Relaxed surfaces of AlLi3S2 (P-3m1)

Miller indices refer to the conventional cell with roughly a = 4.0 Å, c = 6.4 Å. A slab's termination, or an adsorbate's site, needn't be the most stable one. Unless it was free, the lattice is the bulk crystal's, which may come from another functional.

A (10-13) slab (6 Al, 18 Li and 12 S atoms), relaxed in r2SCAN with the first 14 atoms held:
36
Lattice="4.1062 0 0 2.0531 12.7989 0 0 0 25.4007" pbc="T T F"
Al 4.106 3.906 10.512
S 4.106 7.047 10.959
Li 2.053 11.467 11.192
Li 2.053 8.824 11.495
Li 2.053 6.18 11.797
S 4.106 10.601 12.03
Al 2.053 0.942 12.477
S 2.053 4.083 12.924
Li 4.106 8.503 13.157
Li 4.106 5.86 13.459
Li 4.106 3.216 13.762
S 2.053 7.636 13.994
Al 2.053 10.777 14.441
S 4.106 1.119 14.888
Li 2.053 12.006 7.055
S 2.053 0.522 7.324
Li 4.106 1.73 7.656
Al 2.053 8.12 7.833
Li 4.106 6.273 8.708
S 2.053 10.28 8.861
Li 4.106 11.674 9.005
Li 2.053 1.915 9.335
S 2.053 4.363 9.329
Li 4.106 9.143 9.723
S 4.106 1.623 10.44
Li 2.053 5.657 15.249
Li 2.053 2.791 15.441
S 4.106 4.583 15.844
Li 2.053 0.12 15.876
Li 2.053 8.55 16.333
S 4.106 10.565 16.607
Li 4.106 2.316 17.013
Li 2.053 11.251 17.585
Al 4.106 6.012 17.767
S 2.053 2.052 18.004
Al 2.053 4.208 18.518

A (10-13) slab (6 Al, 18 Li and 12 S atoms), relaxed in r2SCAN with the first 14 atoms held:
36
Lattice="4.1062 0 0 2.0531 12.7989 0 0 0 25.4007" pbc="T T F"
Al 4.106 3.906 10.512
S 4.106 7.047 10.959
Li 2.053 11.467 11.192
Li 2.053 8.824 11.495
Li 2.053 6.18 11.797
S 4.106 10.601 12.03
Al 2.053 0.942 12.477
S 2.053 4.083 12.924
Li 4.106 8.503 13.157
Li 4.106 5.86 13.459
Li 4.106 3.216 13.762
S 2.053 7.636 13.994
Al 2.053 10.777 14.441
S 4.106 1.119 14.888
Li 2.053 12.01 7.026
S 2.053 0.516 7.29
Li 4.106 1.72 7.654
Al 2.053 8.149 7.833
Li 4.106 6.243 8.726
S 2.053 10.287 8.855
Li 4.106 11.711 9.005
Li 2.053 1.94 9.301
S 2.053 4.382 9.304
Li 4.106 9.194 9.799
S 4.106 1.629 10.38
Li 2.053 2.895 15.449
Li 2.053 5.778 15.438
S 4.106 4.598 15.807
Li 2.053 0.185 15.897
Li 2.053 8.606 16.337
S 4.106 10.591 16.592
Li 4.106 2.351 17.004
Li 2.053 11.323 17.562
Al 4.106 5.91 17.835
S 2.053 2.087 17.986
Al 2.053 4.259 18.48
